Relaxed structures: I-42m Cu2ZnGeS4(001) on P4/mmm Ca3BN3(110)

3 cells of Cu2ZnGeS4(001) on 2 of Ca3BN3(110), with [010] along [1-10]; the film is strained by +2.6% and −4.7% in the plane and +1.5% along its normal. The learned potential PET-MAD placed the film on the substrate, for up to three pairs of terminations. DFT then relaxed up to 6 Å on each side of the interface, with the rest of the substrate held and the rest of the film rigid, and the same atoms of each slab alone.

The interface (18 B, 54 Ca, 30 Cu, 15 Ge, 54 N, 60 S and 15 Zn atoms), relaxed in r2SCAN+rVV10:
246
Lattice="5.0128 0 0 0 16.1975 0 0 0 61.44" pbc="T T F"
Ca 2.508 2.194 6.974
N 5.007 2.688 7.029
B 0 4.04 6.981
N 0.003 5.391 7.037
Ca 2.509 5.897 6.974
Ca 2.508 10.293 6.974
N 5.007 10.787 7.029
B 0 12.139 6.981
N 0.003 13.49 7.037
Ca 2.509 13.996 6.974
Ca 0.003 8.097 7.111
N 2.503 8.093 7.084
Ca 0.003 16.195 7.111
N 2.503 16.192 7.084
Ca 0 2.271 9.485
N 2.504 2.705 9.495
B 2.507 4.05 9.489
N 2.509 5.395 9.499
Ca 0.002 5.825 9.487
N 0 8.097 9.497
Ca 2.507 8.096 9.531
Ca 0 10.369 9.485
N 2.504 10.804 9.495
B 2.507 12.149 9.489
N 2.509 13.494 9.499
Ca 0.002 13.924 9.487
N 0 16.196 9.497
Ca 2.507 16.195 9.531
Ca 0 0 11.996
N 2.506 0 11.996
Ca 2.506 2.25 11.996
N 0 2.703 11.996
B 0 4.049 11.996
N 0 5.396 11.996
Ca 2.506 5.848 11.996
Ca 0 8.099 11.996
N 2.506 8.099 11.996
Ca 2.506 10.349 11.996
N 0 10.802 11.996
B 0 12.148 11.996
N 0 13.494 11.996
Ca 2.506 13.947 11.996
N 0 0 14.502
Ca 2.506 0 14.502
Ca 0 2.25 14.502
N 2.506 2.703 14.502
B 2.506 4.049 14.502
N 2.506 5.396 14.502
Ca 0 5.848 14.502
N 0 8.099 14.502
Ca 2.506 8.099 14.502
Ca 0 10.349 14.502
N 2.506 10.802 14.502
B 2.506 12.148 14.502
N 2.506 13.494 14.502
Ca 0 13.947 14.502
Ca 0 0 17.009
N 2.506 0 17.009
Ca 2.506 2.25 17.009
N 0 2.703 17.009
B 0 4.049 17.009
N 0 5.396 17.009
Ca 2.506 5.848 17.009
Ca 0 8.099 17.009
N 2.506 8.099 17.009
Ca 2.506 10.349 17.009
N 0 10.802 17.009
B 0 12.148 17.009
N 0 13.494 17.009
Ca 2.506 13.947 17.009
N 0 0 19.515
Ca 2.506 0 19.515
Ca 0 2.25 19.515
N 2.506 2.703 19.515
B 2.506 4.049 19.515
N 2.506 5.396 19.515
Ca 0 5.848 19.515
N 0 8.099 19.515
Ca 2.506 8.099 19.515
Ca 0 10.349 19.515
N 2.506 10.802 19.515
B 2.506 12.148 19.515
N 2.506 13.494 19.515
Ca 0 13.947 19.515
Ca 0 0 22.021
N 2.506 0 22.021
Ca 2.506 2.25 22.021
N 0 2.703 22.021
B 0 4.049 22.021
N 0 5.396 22.021
Ca 2.506 5.848 22.021
Ca 0 8.099 22.021
N 2.506 8.099 22.021
Ca 2.506 10.349 22.021
N 0 10.802 22.021
B 0 12.148 22.021
N 0 13.494 22.021
Ca 2.506 13.947 22.021
N 4.982 0.009 24.542
Ca 4.985 2.276 24.477
N 2.476 2.744 24.457
B 2.509 4.092 24.489
N 2.541 5.434 24.525
Ca 0.029 5.861 24.517
Ca 2.535 8.14 24.518
Ca 0.025 10.397 24.515
N 2.536 10.813 24.506
B 2.509 12.158 24.541
Ca 2.48 16.157 24.483
N 0.031 8.124 24.563
N 2.482 13.507 24.562
Ca 4.992 13.928 24.561
N 0.061 10.894 26.845
Ca 4.973 0.033 26.92
N 2.431 0.058 26.897
Ca 2.459 2.368 26.877
N 4.951 2.754 26.86
B 0.002 4.105 26.924
N 0.065 5.449 26.876
Ca 0.049 8.143 26.922
N 2.572 8.14 26.999
B 0.005 12.234 26.97
N 4.969 13.589 26.978
Ca 2.58 5.855 27.109
Ca 2.54 10.438 27.176
Ca 2.455 13.947 27.198
Cu 2.501 0.25 28.734
Cu 2.542 8.081 28.904
S 3.579 11.952 29.886
Cu 2.558 2.5 29.985
S 1.229 4.144 29.987
S 3.748 6.548 30.008
S 1.185 9.468 30.012
S 1.338 14.785 30.063
S 3.953 0.92 30.272
Zn 4.927 13.271 31.232
Ge 2.461 10.727 31.342
Ge 2.512 5.382 31.431
Zn 4.974 8.043 31.364
Zn 0.077 2.679 31.468
Ge 2.486 15.914 31.576
S 3.678 9.41 32.735
S 1.21 11.994 32.726
S 1.292 1.176 32.823
S 3.711 4.004 32.79
S 1.24 6.631 32.772
S 3.779 14.646 32.839
Cu 2.509 2.595 34.09
Cu 0.002 5.298 34.129
Cu 2.501 8.002 34.066
Cu 4.992 10.668 34.103
Cu 2.442 13.319 34.08
Cu 4.989 16.063 34.127
S 3.771 1.273 35.424
S 1.205 3.876 35.425
S 3.771 6.672 35.424
S 1.205 9.275 35.425
S 3.771 12.072 35.424
S 1.205 14.675 35.425
Ge 4.988 2.58 36.786
Zn 2.482 5.281 36.784
Ge 4.988 7.979 36.786
Zn 2.482 10.68 36.784
Ge 4.988 13.378 36.786
Zn 2.482 16.079 36.784
S 1.2 1.278 38.149
S 3.766 3.883 38.147
S 1.2 6.678 38.149
S 3.766 9.282 38.147
S 1.2 12.077 38.149
S 3.766 14.681 38.147
Cu 2.49 2.574 39.487
Cu 4.992 5.276 39.453
Cu 2.49 7.973 39.487
Cu 4.992 10.675 39.453
Cu 2.49 13.372 39.487
Cu 4.992 16.074 39.453
S 3.711 1.177 40.795
S 1.265 3.973 40.794
S 3.711 6.576 40.795
S 1.265 9.372 40.794
S 3.711 11.975 40.795
S 1.265 14.771 40.794
Zn 4.989 2.581 42.154
Ge 2.482 5.279 42.156
Zn 4.989 7.98 42.154
Ge 2.482 10.678 42.156
Zn 4.989 13.379 42.154
Ge 2.482 16.078 42.156
S 1.26 1.184 43.518
S 3.706 3.978 43.519
S 1.26 6.583 43.518
S 3.706 9.377 43.519
S 1.26 11.982 43.518
S 3.706 14.776 43.519
Cu 2.486 2.576 44.823
Cu 2.486 7.975 44.823
Cu 2.486 13.374 44.823
Cu 4.997 5.274 44.858
Cu 4.997 10.673 44.858
Cu 4.997 16.072 44.858
S 3.771 1.273 46.165
S 1.205 3.876 46.166
S 3.771 6.672 46.165
S 1.205 9.275 46.166
S 3.771 12.072 46.165
S 1.205 14.675 46.166
Ge 4.988 2.58 47.527
Zn 2.482 5.281 47.525
Ge 4.988 7.979 47.527
Zn 2.482 10.68 47.525
Ge 4.988 13.378 47.527
Zn 2.482 16.079 47.525
S 1.2 1.278 48.89
S 3.766 3.883 48.888
S 1.2 6.678 48.89
S 3.766 9.282 48.888
S 1.2 12.077 48.89
S 3.766 14.681 48.888
Cu 2.492 2.573 50.226
Cu 4.994 5.273 50.207
Cu 2.492 7.973 50.226
Cu 4.994 10.672 50.207
Cu 2.492 13.372 50.226
Cu 4.994 16.071 50.207
S 3.707 1.192 51.531
S 1.273 3.961 51.529
S 3.707 6.591 51.531
S 1.273 9.36 51.529
S 3.707 11.99 51.531
S 1.273 14.759 51.529
Zn 4.993 2.58 52.941
Ge 2.488 5.277 52.896
Zn 4.993 7.979 52.941
Ge 2.488 10.676 52.896
Zn 4.993 13.378 52.941
Ge 2.488 16.076 52.896
S 1.129 1.006 54.29
S 3.848 4.151 54.292
S 1.129 6.405 54.29
S 3.848 9.55 54.292
S 1.129 11.804 54.29
S 3.848 14.949 54.292
Cu 2.484 2.582 54.512
Cu 2.484 7.981 54.512
Cu 2.484 13.38 54.512

The strained slab of I-42m Cu2ZnGeS4(001) alone (30 Cu, 15 Ge, 60 S and 15 Zn atoms), relaxed in r2SCAN+rVV10:
120
Lattice="5.0128 0 0 0 16.1975 0 0 0 38.4" pbc="T T F"
Cu 2.492 2.592 6.83
Cu 2.491 7.991 6.83
Cu 2.492 13.39 6.83
S 3.858 1.02 7.055
S 1.129 4.165 7.055
S 3.857 6.419 7.055
S 1.128 9.564 7.056
S 3.857 11.818 7.056
S 1.129 14.963 7.056
Zn 5 2.592 8.419
Zn 5 7.991 8.42
Zn 5 13.39 8.42
Ge 2.494 5.291 8.461
Ge 2.494 10.69 8.461
Ge 2.494 16.09 8.461
S 1.276 1.207 9.825
S 3.712 3.976 9.826
S 1.276 6.606 9.825
S 3.712 9.375 9.826
S 1.276 12.006 9.825
S 3.712 14.774 9.826
Cu 2.497 2.589 11.129
Cu 2.497 7.988 11.129
Cu 2.497 13.387 11.129
Cu 5.004 5.288 11.158
Cu 5.004 10.687 11.158
Cu 5.004 16.087 11.158
S 3.78 1.287 12.466
S 1.213 3.89 12.467
S 3.78 6.686 12.466
S 1.213 9.289 12.467
S 3.78 12.085 12.466
S 1.213 14.688 12.467
Ge 4.997 2.593 13.829
Zn 2.491 5.294 13.827
Ge 4.997 7.993 13.829
Zn 2.491 10.693 13.827
Ge 4.997 13.392 13.829
Zn 2.491 16.093 13.827
S 1.209 1.292 15.191
S 3.775 3.897 15.19
S 1.209 6.691 15.191
S 3.775 9.296 15.19
S 1.209 12.09 15.191
S 3.775 14.695 15.19
Cu 2.499 2.587 16.53
Cu 5.001 5.289 16.495
Cu 2.499 7.987 16.53
Cu 5.001 10.688 16.495
Cu 2.499 13.386 16.53
Cu 5.001 16.087 16.495
S 3.72 1.19 17.838
S 1.274 3.986 17.837
S 3.72 6.589 17.838
S 1.274 9.386 17.837
S 3.72 11.989 17.838
S 1.274 14.785 17.837
Zn 4.997 2.595 19.197
Ge 2.49 5.293 19.199
Zn 4.997 7.994 19.197
Ge 2.49 10.692 19.199
Zn 4.997 13.393 19.197
Ge 2.49 16.091 19.199
S 1.268 1.197 20.561
S 3.715 3.992 20.562
S 1.268 6.596 20.561
S 3.715 9.391 20.562
S 1.268 11.996 20.561
S 3.715 14.79 20.562
Cu 2.494 2.59 21.866
Cu 5.005 5.287 21.901
Cu 2.494 7.989 21.866
Cu 5.005 10.686 21.901
Cu 2.494 13.388 21.866
Cu 5.005 16.085 21.901
S 3.78 1.287 23.208
S 1.213 3.89 23.209
S 3.78 6.686 23.208
S 1.213 9.289 23.209
S 3.78 12.085 23.208
S 1.213 14.688 23.209
Ge 4.997 2.593 24.57
Zn 2.491 5.294 24.568
Ge 4.997 7.993 24.57
Zn 2.491 10.693 24.568
Ge 4.997 13.392 24.57
Zn 2.491 16.093 24.568
S 1.209 1.292 25.933
S 3.775 3.897 25.931
S 1.209 6.691 25.933
S 3.775 9.296 25.931
S 1.209 12.09 25.933
S 3.775 14.695 25.931
Cu 5.003 5.287 27.25
Cu 5.003 10.686 27.25
Cu 5.003 16.085 27.25
Cu 2.501 2.587 27.269
Cu 2.501 7.986 27.269
Cu 2.501 13.385 27.269
S 3.716 1.206 28.574
S 1.282 3.975 28.572
S 3.716 6.605 28.574
S 1.282 9.374 28.572
S 3.716 12.004 28.574
S 1.282 14.773 28.572
Ge 2.496 5.291 29.939
Ge 2.496 10.69 29.939
Ge 2.496 16.089 29.939
Zn 5.002 2.594 29.984
Zn 5.002 7.993 29.984
Zn 5.002 13.392 29.984
S 1.138 1.019 31.333
S 3.857 4.164 31.334
S 1.138 6.419 31.333
S 3.857 9.563 31.334
S 1.138 11.818 31.333
S 3.857 14.962 31.334
Cu 2.492 2.596 31.555
Cu 2.492 7.995 31.555
Cu 2.492 13.394 31.555
